Relaxed structures from a DFT study of Mg on Ti's site at the prismatic ⟨a⟩ edge dislocation in Ti (P63/mmc)

They can include metastable forms and reference structures, such as a clean host or a free molecule. Learned potentials proposed many of the starting structures, and made any amorphous part.

The defect in the dipole's cell (MgTi647), relaxed in PBEsol with the first 418 atoms held:
648
Lattice="39.0903 0 0 1.3669 30.2865 0 0 0 9.1859" pbc="T T T"
Ti 23.411 1.481 0.001
Ti 35.373 1.464 0.001
Ti 38.375 1.549 0.001
Ti 20.424 1.571 0.001
Ti 2.349 1.72 0.001
Ti 17.387 1.731 0.001
Ti 5.351 1.794 0.001
Ti 8.366 1.8 0.001
Ti 11.387 1.804 0.001
Ti 14.396 1.802 0.001
Ti 24.913 3.932 0.001
Ti 27.893 3.876 0.001
Ti 30.874 3.868 0.001
Ti 33.861 3.909 0.001
Ti 21.937 4.013 0.001
Ti 36.849 3.979 0.001
Ti 0.764 4.079 0.001
Ti 18.945 4.115 0.001
Ti 3.854 4.269 0.001
Ti 6.862 4.295 0.001
Ti 9.87 4.295 0.001
Ti 12.877 4.305 0.001
Ti 15.878 4.289 0.001
Ti 26.432 6.398 0.001
Ti 29.382 6.362 0.001
Ti 32.337 6.375 0.001
Ti 35.302 6.436 0.001
Ti 23.477 6.478 0.001
Ti 38.282 6.525 0.001
Ti 2.228 6.642 0.002
Ti 20.506 6.574 0.001
Ti 17.483 6.685 0.001
Ti 5.391 6.898 0.001
Ti 8.375 6.884 0.002
Ti 11.351 6.891 0.001
Ti 14.333 6.92 0.001
Ti 27.943 8.894 0.002
Ti 30.827 8.877 0.002
Ti 33.71 8.913 0.002
Ti 25.071 8.961 0.001
Ti 36.578 9 0.001
Ti 22.211 9.059 0.001
Ti 39.423 9.109 0.001
Ti 19.377 9.171 0.001
Ti 3.113 9.296 0.001
Ti 16.602 9.344 0.001
Ti 5.839 9.607 0.001
Ti 8.523 9.632 0
Ti 11.192 9.638 0.001
Ti 13.875 9.627 0
Ti 23.729 11.575 0.001
Ti 37.869 11.627 0.001
Ti 20.923 11.703 0.001
Ti 1.561 11.802 0.001
Ti 18.141 11.864 0.001
Ti 4.327 12.024 0.001
Ti 15.372 12.058 0
Ti 7.117 12.158 0
Ti 9.85 12.176 0
Ti 12.583 12.172 0
Ti 19.621 14.385 0.001
Ti 2.85 14.49 0
Ti 16.836 14.532 0
Ti 5.649 14.619 0
Ti 14.035 14.642 0
Ti 8.451 14.713 0
Ti 11.234 14.721 0
Ti 18.288 17.035 0.001
Ti 4.19 17.102 0
Ti 15.478 17.134 0
Ti 7.008 17.199 0
Ti 12.66 17.216 0
Ti 9.834 17.254 0
Ti 16.933 19.626 0.001
Ti 5.546 19.679 0
Ti 8.393 19.742 0
Ti 14.098 19.705 0
Ti 11.25 19.751 0
Ti 4.048 22.139 0
Ti 18.423 22.095 0.001
Ti 6.919 22.209 0
Ti 9.806 22.24 0
Ti 12.693 22.23 0
Ti 15.567 22.177 0
Ti 17.145 24.63 0.001
Ti 5.343 24.656 0.001
Ti 8.299 24.703 0.001
Ti 11.252 24.716 0.001
Ti 14.201 24.69 0
Ti 3.774 27.076 0.001
Ti 6.763 27.138 0.001
Ti 15.732 27.129 0.001
Ti 18.709 27.059 0.001
Ti 9.754 27.17 0.001
Ti 12.748 27.167 0.001
Ti 2.236 29.48 0.001
Ti 20.234 29.476 0.001
Ti 5.241 29.573 0.001
Ti 8.236 29.614 0.001
Ti 11.249 29.623 0.001
Ti 14.257 29.614 0.001
Ti 17.243 29.571 0.001
Ti 21.884 0.766 2.297
Ti 36.899 0.769 2.298
Ti 0.867 0.935 2.298
Ti 18.854 0.921 2.297
Ti 3.864 1.004 2.298
Ti 6.856 1.041 2.298
Ti 9.875 1.048 2.298
Ti 12.889 1.037 2.298
Ti 15.872 0.995 2.297
Ti 26.385 3.129 2.298
Ti 29.379 3.104 2.298
Ti 32.376 3.125 2.298
Ti 23.403 3.187 2.298
Ti 35.368 3.178 2.298
Ti 20.412 3.292 2.297
Ti 38.373 3.281 2.298
Ti 2.346 3.454 2.298
Ti 5.339 3.489 2.298
Ti 8.357 3.471 2.298
Ti 11.383 3.473 2.298
Ti 14.395 3.491 2.297
Ti 17.376 3.454 2.297
Ti 24.949 5.619 2.298
Ti 27.9 5.572 2.298
Ti 30.854 5.567 2.298
Ti 33.814 5.604 2.298
Ti 22 5.694 2.297
Ti 36.776 5.669 2.298
Ti 0.678 5.772 2.298
Ti 19.022 5.796 2.297
Ti 3.771 5.925 2.298
Ti 6.843 5.861 2.298
Ti 9.865 5.852 2.298
Ti 12.887 5.869 2.298
Ti 15.95 5.94 2.297
Ti 29.377 8.042 2.298
Ti 23.627 8.146 2.298
Ti 26.494 8.072 2.298
Ti 32.266 8.056 2.298
Ti 35.148 8.111 2.298
Ti 20.787 8.239 2.297
Ti 38.002 8.199 2.298
Ti 1.756 8.311 2.298
Ti 7.156 8.42 2.299
Ti 9.861 8.409 2.297
Ti 12.566 8.43 2.298
Ti 17.958 8.35 2.297
Ti 4.507 8.522 2.297
Ti 15.214 8.545 2.297
Ti 25.107 10.613 2.298
Ti 22.278 10.708 2.297
Ti 36.501 10.655 2.298
Ti 19.467 10.822 2.297
Ti 39.325 10.765 2.298
Ti 3.027 10.933 2.298
Ti 8.491 11.031 2.296
Ti 11.216 11.036 2.297
Ti 16.682 10.976 2.297
Ti 5.783 11.106 2.297
Ti 13.925 11.126 2.296
Ti 20.94 13.322 2.297
Ti 1.539 13.408 2.297
Ti 18.159 13.468 2.297
Ti 4.312 13.583 2.297
Ti 15.382 13.616 2.296
Ti 7.101 13.678 2.296
Ti 9.845 13.676 2.296
Ti 12.59 13.691 2.296
Ti 19.62 15.993 2.297
Ti 2.842 16.089 2.297
Ti 16.836 16.133 2.297
Ti 5.642 16.208 2.297
Ti 14.029 16.231 2.296
Ti 8.444 16.283 2.297
Ti 11.225 16.29 2.296
Ti 4.16 18.729 2.297
Ti 18.306 18.656 2.297
Ti 6.988 18.82 2.297
Ti 12.653 18.835 2.297
Ti 15.484 18.76 2.297
Ti 9.82 18.866 2.297
Ti 5.482 21.335 2.297
Ti 16.987 21.277 2.297
Ti 8.358 21.395 2.297
Ti 11.242 21.402 2.297
Ti 14.12 21.357 2.297
Ti 3.851 23.811 2.297
Ti 15.668 23.847 2.297
Ti 18.626 23.76 2.297
Ti 6.816 23.886 2.297
Ti 9.772 23.919 2.297
Ti 12.721 23.905 2.297
Ti 20.179 26.227 2.297
Ti 2.291 26.268 2.297
Ti 5.279 26.346 2.297
Ti 17.201 26.312 2.297
Ti 8.265 26.399 2.297
Ti 11.247 26.414 2.297
Ti 14.226 26.38 2.297
Ti 21.695 28.668 2.297
Ti 39.85 28.698 2.297
Ti 3.764 28.789 2.297
Ti 6.75 28.849 2.297
Ti 15.731 28.833 2.297
Ti 18.706 28.764 2.297
Ti 9.744 28.885 2.297
Ti 12.745 28.879 2.297
Ti 23.411 1.481 4.594
Ti 35.373 1.464 4.594
Ti 38.375 1.549 4.594
Ti 20.424 1.571 4.594
Ti 2.349 1.72 4.594
Ti 17.387 1.73 4.594
Ti 5.351 1.794 4.594
Ti 8.366 1.8 4.594
Ti 11.387 1.803 4.594
Ti 14.396 1.802 4.594
Ti 24.913 3.932 4.594
Ti 27.893 3.875 4.594
Ti 30.874 3.868 4.594
Ti 33.861 3.909 4.594
Ti 21.937 4.013 4.594
Ti 36.849 3.979 4.594
Ti 0.764 4.079 4.594
Ti 18.945 4.115 4.594
Ti 3.854 4.269 4.594
Ti 6.862 4.295 4.594
Ti 9.87 4.295 4.594
Ti 12.877 4.305 4.594
Ti 15.878 4.289 4.594
Ti 26.432 6.398 4.594
Ti 29.382 6.362 4.594
Ti 32.337 6.375 4.594
Ti 35.302 6.436 4.594
Ti 23.477 6.478 4.594
Ti 38.282 6.525 4.594
Ti 2.228 6.642 4.595
Ti 20.506 6.574 4.594
Ti 17.483 6.685 4.594
Ti 5.39 6.898 4.594
Ti 8.375 6.884 4.595
Ti 11.351 6.89 4.594
Ti 14.332 6.92 4.594
Ti 27.943 8.894 4.594
Ti 30.827 8.877 4.595
Ti 33.71 8.913 4.595
Ti 25.071 8.961 4.594
Ti 36.578 9 4.594
Ti 22.211 9.059 4.594
Ti 39.423 9.109 4.594
Ti 19.377 9.171 4.594
Ti 3.113 9.296 4.594
Ti 16.602 9.344 4.594
Ti 5.839 9.607 4.594
Ti 8.523 9.632 4.593
Ti 11.192 9.638 4.594
Ti 13.875 9.628 4.593
Ti 23.729 11.575 4.594
Ti 37.869 11.626 4.594
Ti 20.923 11.703 4.594
Ti 1.561 11.802 4.594
Ti 18.142 11.864 4.594
Ti 4.327 12.024 4.593
Ti 15.372 12.058 4.593
Ti 7.117 12.158 4.593
Ti 9.85 12.176 4.593
Ti 12.583 12.172 4.593
Ti 19.621 14.385 4.594
Ti 2.85 14.49 4.593
Ti 16.836 14.532 4.593
Ti 5.649 14.619 4.593
Ti 14.035 14.642 4.593
Ti 8.451 14.714 4.593
Ti 11.234 14.721 4.593
Ti 18.288 17.035 4.594
Ti 4.19 17.102 4.593
Ti 15.478 17.134 4.593
Ti 7.008 17.199 4.593
Ti 12.66 17.216 4.593
Ti 9.834 17.254 4.593
Ti 16.933 19.626 4.593
Ti 5.546 19.679 4.593
Ti 8.393 19.742 4.593
Ti 14.098 19.705 4.593
Ti 11.25 19.751 4.593
Ti 4.048 22.139 4.593
Ti 18.423 22.095 4.593
Ti 6.919 22.209 4.593
Ti 9.806 22.24 4.593
Ti 12.693 22.23 4.593
Ti 15.567 22.177 4.593
Ti 17.145 24.63 4.593
Ti 5.343 24.656 4.594
Ti 8.299 24.703 4.593
Ti 11.252 24.716 4.593
Ti 14.201 24.69 4.593
Ti 3.774 27.076 4.594
Ti 6.763 27.138 4.594
Ti 15.732 27.129 4.594
Ti 18.709 27.059 4.594
Ti 9.754 27.17 4.594
Ti 12.748 27.167 4.594
Ti 2.236 29.48 4.594
Ti 20.234 29.476 4.594
Ti 5.241 29.573 4.594
Ti 8.236 29.614 4.594
Ti 11.249 29.623 4.594
Ti 14.257 29.615 4.594
Ti 17.243 29.571 4.594
Ti 21.884 0.766 6.89
Ti 36.899 0.769 6.89
Ti 0.867 0.935 6.891
Ti 18.854 0.92 6.89
Ti 3.864 1.004 6.89
Ti 6.856 1.041 6.891
Ti 9.875 1.048 6.891
Ti 12.889 1.037 6.89
Ti 15.872 0.995 6.89
Ti 26.385 3.129 6.891
Ti 29.379 3.104 6.891
Ti 32.376 3.125 6.891
Ti 23.403 3.187 6.89
Ti 35.368 3.178 6.891
Ti 20.412 3.292 6.89
Ti 38.373 3.281 6.891
Ti 2.346 3.454 6.891
Ti 5.339 3.489 6.891
Ti 8.357 3.471 6.891
Ti 11.383 3.473 6.891
Ti 14.395 3.491 6.89
Ti 17.376 3.454 6.89
Ti 24.949 5.619 6.891
Ti 27.901 5.572 6.891
Ti 30.854 5.567 6.891
Ti 33.814 5.604 6.891
Ti 22 5.694 6.89
Ti 36.776 5.669 6.891
Ti 0.678 5.773 6.891
Ti 19.022 5.796 6.89
Ti 3.771 5.925 6.891
Ti 6.843 5.861 6.89
Ti 9.865 5.852 6.891
Ti 12.887 5.869 6.891
Ti 15.95 5.94 6.89
Ti 29.377 8.042 6.891
Ti 23.627 8.146 6.891
Ti 26.494 8.072 6.891
Ti 32.266 8.056 6.891
Ti 35.148 8.111 6.891
Ti 20.787 8.239 6.89
Ti 38.002 8.199 6.891
Ti 1.756 8.311 6.891
Ti 7.156 8.42 6.893
Ti 9.861 8.409 6.89
Ti 12.566 8.43 6.89
Ti 17.958 8.35 6.89
Ti 4.507 8.522 6.89
Ti 15.214 8.545 6.89
Ti 25.107 10.613 6.891
Ti 22.278 10.708 6.89
Ti 36.501 10.655 6.891
Ti 19.467 10.822 6.89
Ti 39.325 10.765 6.891
Ti 3.027 10.933 6.891
Ti 8.491 11.031 6.889
Ti 11.216 11.037 6.89
Ti 16.682 10.977 6.89
Ti 5.783 11.106 6.89
Ti 13.925 11.126 6.889
Ti 20.94 13.322 6.89
Ti 1.539 13.408 6.89
Ti 18.159 13.468 6.89
Ti 4.312 13.583 6.89
Ti 15.382 13.616 6.889
Ti 7.101 13.678 6.889
Ti 9.845 13.676 6.89
Ti 12.59 13.691 6.889
Ti 19.62 15.993 6.89
Ti 2.842 16.089 6.89
Ti 16.835 16.133 6.89
Ti 5.642 16.209 6.89
Ti 14.029 16.231 6.89
Ti 8.444 16.283 6.89
Ti 11.226 16.29 6.89
Ti 4.16 18.729 6.89
Ti 18.306 18.656 6.89
Ti 6.988 18.82 6.89
Ti 12.653 18.835 6.89
Ti 15.484 18.76 6.89
Ti 9.82 18.866 6.89
Ti 5.482 21.335 6.89
Ti 16.987 21.277 6.89
Ti 8.358 21.395 6.89
Ti 11.242 21.402 6.89
Ti 14.12 21.357 6.89
Ti 3.851 23.811 6.89
Ti 15.668 23.847 6.89
Ti 18.626 23.76 6.89
Ti 6.816 23.886 6.89
Ti 9.772 23.919 6.89
Ti 12.721 23.905 6.89
Ti 20.179 26.227 6.89
Ti 2.291 26.268 6.89
Ti 5.279 26.346 6.89
Ti 17.201 26.312 6.89
Ti 8.265 26.399 6.89
Ti 11.247 26.414 6.89
Ti 14.226 26.38 6.89
Ti 21.695 28.668 6.89
Ti 39.85 28.698 6.89
Ti 3.764 28.789 6.89
Ti 6.75 28.849 6.89
Ti 15.731 28.832 6.89
Ti 18.706 28.764 6.89
Ti 9.744 28.885 6.89
Ti 12.745 28.879 6.89
Ti 26.392 1.417 0
Ti 29.386 1.384 0.003
Ti 32.384 1.408 0
Ti 29.386 11.419 0.002
Ti 32.225 11.43 0.002
Ti 26.554 11.478 0.002
Ti 35.055 11.506 0.002
Ti 27.992 14.011 0.001
Ti 30.789 13.969 0.004
Ti 33.587 14.03 0.001
Ti 25.186 14.096 0.003
Ti 36.39 14.137 0.003
Ti 22.4 14.23 0.001
Ti 39.162 14.312 0.001
Ti 26.622 16.612 0.003
Ti 29.407 16.56 0.005
Ti 32.147 16.565 0.005
Ti 34.935 16.641 0.002
Ti 23.856 16.757 -0.001
Ti 21.081 16.904 0
Ti 1.383 16.986 0
Ti 30.769 19.181 0.004
Ti 22.555 19.407 0.001
Ti 19.755 19.527 0.001
Ti 38.989 19.47 0.001
Ti 2.713 19.585 0.001
Ti 26.786 21.74 0.03
Ti 34.731 21.747 0.029
Ti 24.057 21.888 0.004
Ti 37.47 21.935 0.004
Ti 1.205 22.045 0
Ti 21.252 21.999 0
Ti 26.187 24.343 0
Ti 35.359 24.347 0
Ti 29.235 24.408 0.004
Ti 32.301 24.413 0.004
Ti 23.082 24.454 0.003
Ti 38.478 24.483 0.003
Ti 2.382 24.582 0.001
Ti 20.096 24.55 0.001
Ti 24.733 26.795 0.002
Ti 30.761 26.783 0.006
Ti 36.801 26.798 0.002
Ti 21.7 26.948 0.001
Ti 39.86 26.967 0.001
Ti 29.245 29.219 0.001
Ti 32.27 29.217 0.001
Ti 23.262 29.323 0
Ti 26.243 29.261 0.001
Ti 35.277 29.257 0.001
Ti 38.272 29.316 0.001
Ti 24.875 0.688 2.297
Ti 27.872 0.655 2.298
Ti 30.895 0.656 2.298
Ti 33.897 0.69 2.298
Ti 27.949 10.549 2.298
Ti 30.805 10.536 2.298
Ti 33.66 10.572 2.298
Ti 29.373 13.044 2.298
Ti 26.551 13.103 2.298
Ti 32.211 13.056 2.298
Ti 35.033 13.135 2.298
Ti 23.736 13.195 2.297
Ti 37.847 13.244 2.297
Ti 30.781 15.548 2.298
Ti 27.975 15.595 2.298
Ti 33.589 15.618 2.297
Ti 25.176 15.692 2.297
Ti 36.389 15.735 2.297
Ti 22.395 15.834 2.297
Ti 39.163 15.91 2.297
Ti 29.377 18.094 2.297
Ti 32.167 18.101 2.297
Ti 26.627 18.163 2.298
Ti 34.922 18.198 2.297
Ti 23.868 18.344 2.297
Ti 37.676 18.412 2.297
Ti 21.101 18.515 2.297
Ti 1.354 18.6 2.297
Ti 28.1 20.605 2.297
Ti 33.425 20.621 2.297
Mg 30.761 20.758 2.297
Ti 25.398 20.858 2.297
Ti 36.128 20.919 2.297
Ti 22.649 21.047 2.297
Ti 38.885 21.117 2.297
Ti 2.622 21.238 2.297
Ti 19.837 21.173 2.297
Ti 27.772 23.353 2.297
Ti 33.764 23.365 2.297
Ti 30.77 23.53 2.297
Ti 24.653 23.556 2.298
Ti 36.905 23.607 2.297
Ti 21.608 23.66 2.297
Ti 39.955 23.714 2.297
Ti 26.244 25.979 2.297
Ti 29.228 25.997 2.297
Ti 32.295 26.003 2.297
Ti 35.283 25.994 2.297
Ti 23.173 26.126 2.297
Ti 38.377 26.168 2.297
Ti 24.731 28.52 2.297
Ti 27.724 28.474 2.297
Ti 30.755 28.48 2.297
Ti 33.789 28.48 2.297
Ti 36.789 28.533 2.297
Ti 26.392 1.417 4.595
Ti 29.387 1.383 4.593
Ti 32.384 1.408 4.595
Ti 29.386 11.419 4.594
Ti 32.225 11.43 4.594
Ti 26.554 11.478 4.594
Ti 35.055 11.507 4.594
Ti 27.992 14.01 4.594
Ti 30.789 13.969 4.592
Ti 33.587 14.03 4.594
Ti 25.186 14.096 4.593
Ti 36.39 14.136 4.592
Ti 22.4 14.23 4.594
Ti 39.162 14.312 4.594
Ti 26.622 16.612 4.593
Ti 29.407 16.56 4.59
Ti 32.147 16.564 4.59
Ti 34.935 16.641 4.592
Ti 23.856 16.757 4.596
Ti 37.695 16.819 4.596
Ti 21.081 16.904 4.595
Ti 1.383 16.986 4.594
Ti 28.053 19.119 4.604
Ti 33.483 19.125 4.604
Ti 30.769 19.182 4.591
Ti 25.325 19.26 4.597
Ti 36.212 19.305 4.596
Ti 22.555 19.407 4.594
Ti 19.755 19.527 4.593
Ti 38.989 19.47 4.593
Ti 2.713 19.585 4.593
Ti 26.786 21.74 4.561
Ti 34.731 21.747 4.566
Ti 24.057 21.888 4.59
Ti 37.47 21.935 4.591
Ti 1.205 22.045 4.594
Ti 21.252 21.999 4.594
Ti 26.187 24.343 4.595
Ti 35.359 24.347 4.594
Ti 29.235 24.408 4.59
Ti 32.3 24.413 4.591
Ti 23.082 24.454 4.592
Ti 38.478 24.483 4.591
Ti 2.382 24.582 4.593
Ti 20.096 24.551 4.593
Ti 24.733 26.795 4.593
Ti 27.722 26.786 4.598
Ti 30.762 26.783 4.589
Ti 33.806 26.786 4.599
Ti 36.801 26.797 4.593
Ti 21.7 26.948 4.593
Ti 39.86 26.967 4.593
Ti 29.245 29.219 4.594
Ti 32.27 29.217 4.594
Ti 23.261 29.323 4.594
Ti 26.243 29.261 4.594
Ti 35.277 29.257 4.594
Ti 38.272 29.315 4.594
Ti 29.393 21.855 4.716
Ti 32.128 21.861 4.716
Ti 24.874 0.686 6.891
Ti 27.876 0.654 6.891
Ti 30.89 0.654 6.891
Ti 33.898 0.689 6.891
Ti 27.949 10.547 6.891
Ti 30.805 10.534 6.891
Ti 33.661 10.571 6.891
Ti 29.374 13.039 6.891
Ti 26.549 13.102 6.891
Ti 32.21 13.051 6.891
Ti 35.035 13.133 6.891
Ti 23.737 13.195 6.89
Ti 37.846 13.244 6.89
Ti 30.781 15.531 6.891
Ti 27.98 15.592 6.891
Ti 33.584 15.615 6.89
Ti 25.178 15.684 6.89
Ti 36.387 15.726 6.89
Ti 22.395 15.833 6.89
Ti 39.164 15.909 6.89
Ti 29.411 18.067 6.89
Ti 32.133 18.074 6.89
Ti 26.626 18.152 6.891
Ti 34.924 18.184 6.89
Ti 23.867 18.346 6.89
Ti 37.678 18.414 6.89
Ti 21.101 18.519 6.89
Ti 1.354 18.603 6.89
Ti 28.072 20.603 6.89
Ti 30.763 20.619 6.891
Ti 33.455 20.616 6.89
Ti 25.402 20.869 6.89
Ti 36.126 20.929 6.89
Ti 22.655 21.05 6.89
Ti 38.88 21.119 6.89
Ti 2.621 21.238 6.89
Ti 19.838 21.172 6.89
Ti 27.775 23.331 6.891
Ti 33.758 23.343 6.89
Ti 30.767 23.401 6.891
Ti 24.629 23.554 6.891
Ti 36.928 23.604 6.89
Ti 21.607 23.664 6.89
Ti 39.956 23.717 6.89
Ti 26.236 25.976 6.891
Ti 29.242 25.983 6.89
Ti 32.279 25.989 6.89
Ti 35.29 25.991 6.89
Ti 23.173 26.125 6.89
Ti 38.377 26.167 6.89
Ti 24.733 28.517 6.89
Ti 27.727 28.476 6.89
Ti 30.754 28.468 6.89
Ti 33.786 28.481 6.89
Ti 36.787 28.53 6.89
Ti 29.393 21.855 9.064
Ti 32.128 21.861 9.064
Ti 37.695 16.819 9.185
Ti 28.052 19.118 9.177
Ti 33.483 19.125 9.176
Ti 25.325 19.26 9.184
Ti 36.212 19.305 9.184
Ti 27.722 26.786 9.182
Ti 33.806 26.786 9.182
